Relaxed structures from a DFT study of the etch step (*Si)2(*SiCl)GeCl → the surface without it + GeCl2(g) (GeCl2 leaving, with its neighbour's Cl; Ge in place of the reacting Si atom) on Si(100)-(2×1), with one Cl on each dimer atom

They can include metastable forms and reference structures, such as a clean host or a free molecule. Learned potentials proposed many of the starting structures, and made any amorphous part.

A slab (Cl8GeH16Si55), relaxed in r2SCAN+rVV10 with the first 32 atoms held:
80
Lattice="10.8715 0 0 0 10.8715 0 0 0 25" pbc="T T F"
H 0.805 0.805 6.004
H 6.24 0.804 6
H 1.913 1.913 6.004
H 7.35 1.914 6
H 3.523 3.523 6.004
H 8.958 3.522 6
H 4.63 4.63 6.004
H 10.068 4.632 6
H 0.804 6.24 6
H 6.241 6.241 6.004
H 1.914 7.35 6
H 7.348 7.348 6.004
H 3.522 8.958 6
H 8.959 8.959 6.004
H 4.632 10.068 6
H 10.066 10.066 6.004
Si 0 0 6.927
Si 5.436 0 6.927
Si 2.718 2.718 6.927
Si 8.154 2.718 6.927
Si 0 5.436 6.927
Si 5.436 5.436 6.927
Si 2.718 8.154 6.927
Si 8.154 8.154 6.927
Si 4.077 1.359 8.286
Si 9.513 1.359 8.286
Si 1.359 4.077 8.286
Si 6.795 4.077 8.286
Si 4.077 6.795 8.286
Si 9.513 6.795 8.286
Si 1.359 9.513 8.286
Si 6.795 9.513 8.286
Si 8.131 0.022 9.643
Si 5.455 2.698 9.645
Si 10.852 2.739 9.642
Si 8.175 5.414 9.641
Si 2.696 5.457 9.643
Si 0.022 8.132 9.643
Si 5.415 8.174 9.642
Si 2.74 10.85 9.641
Si 1.36 1.357 10.923
Si 4.074 4.079 10.929
Si 6.796 6.793 10.922
Si 9.513 9.513 10.922
Si 6.793 1.36 11.077
Si 9.512 4.076 11.072
Si 1.36 6.794 11.078
Si 4.077 9.513 11.072
Si -0.001 0 12.244
Si 2.714 2.717 12.249
Si 5.437 5.439 12.249
Si 8.154 8.154 12.244
Si 8.155 2.719 12.472
Si 10.865 5.437 12.471
Si 2.717 8.16 12.471
Si 5.434 10.87 12.472
Si 9.574 1.29 13.723
Si 4.009 1.417 13.727
Si 1.392 3.992 13.719
Si 6.736 4.144 13.727
Si 4.161 6.761 13.719
Si 9.446 6.861 13.725
Si 6.864 9.451 13.723
Si 1.292 9.579 13.725
Si 2.211 0.501 14.943
Si 0.491 2.204 14.945
Si 4.97 3.183 14.95
Ge 3.231 4.922 14.943
Si 7.652 5.943 14.943
Si 5.95 7.663 14.945
Si 10.369 8.656 14.939
Si 8.658 10.367 14.936
Cl 2.709 0.005 16.877
Cl 5.472 2.681 16.876
Cl 10.868 2.705 16.877
Cl 8.149 5.445 16.877
Cl 5.447 8.157 16.876
Cl 10.863 8.161 16.872
Cl 8.165 10.86 16.872
Cl 2.711 5.441 16.978

A slab (Cl6H16Si55), relaxed in r2SCAN+rVV10 with the first 32 atoms held:
77
Lattice="10.8715 0 0 0 10.8715 0 0 0 25" pbc="T T F"
H 0.805 0.805 6.004
H 6.24 0.804 6
H 1.913 1.913 6.004
H 7.35 1.914 6
H 3.523 3.523 6.004
H 8.958 3.522 6
H 4.63 4.63 6.004
H 10.068 4.632 6
H 0.804 6.24 6
H 6.241 6.241 6.004
H 1.914 7.35 6
H 7.348 7.348 6.004
H 3.522 8.958 6
H 8.959 8.959 6.004
H 4.632 10.068 6
H 10.066 10.066 6.004
Si 0 0 6.927
Si 5.436 0 6.927
Si 2.718 2.718 6.927
Si 8.154 2.718 6.927
Si 0 5.436 6.927
Si 5.436 5.436 6.927
Si 2.718 8.154 6.927
Si 8.154 8.154 6.927
Si 4.077 1.359 8.286
Si 9.513 1.359 8.286
Si 1.359 4.077 8.286
Si 6.795 4.077 8.286
Si 4.077 6.795 8.286
Si 9.513 6.795 8.286
Si 1.359 9.513 8.286
Si 6.795 9.513 8.286
Si 8.14 0.014 9.638
Si 5.484 2.67 9.622
Si 10.862 2.735 9.648
Si 2.683 5.471 9.63
Si 5.419 8.163 9.649
Si 10.87 8.156 9.633
Si 8.168 5.417 9.663
Si 2.737 10.857 9.663
Si 4.091 4.063 10.836
Si 1.378 1.39 10.964
Si 1.327 6.827 11.044
Si 6.763 6.775 10.964
Si 9.503 9.523 10.951
Si 6.817 1.337 11.075
Si 9.539 4.081 11.081
Si 4.072 9.486 11.081
Si 2.783 2.791 12.25
Si 0.008 0.022 12.267
Si 5.363 5.371 12.251
Si 8.132 8.146 12.267
Si 8.186 2.701 12.461
Si 0.03 5.461 12.476
Si 2.693 8.124 12.476
Si 5.453 10.84 12.461
Si 4.099 1.497 13.702
Si 6.658 4.053 13.703
Si 1.704 4.294 13.7
Si 3.86 6.45 13.7
Si 9.424 6.843 13.736
Si 1.31 9.6 13.736
Si 9.649 1.355 13.769
Si 6.798 9.376 13.769
Si 2.294 0.56 14.898
Si 0.688 2.399 14.905
Si 7.594 5.859 14.899
Si 5.755 7.465 14.906
Si 10.378 8.647 14.935
Si 5.887 2.265 15.032
Si 8.665 10.359 14.972
Cl 2.793 0.088 16.846
Cl 8.065 5.362 16.847
Cl 0.17 2.801 16.861
Cl 5.354 7.984 16.862
Cl 0.042 8.113 16.855
Cl 8.266 10.759 16.953
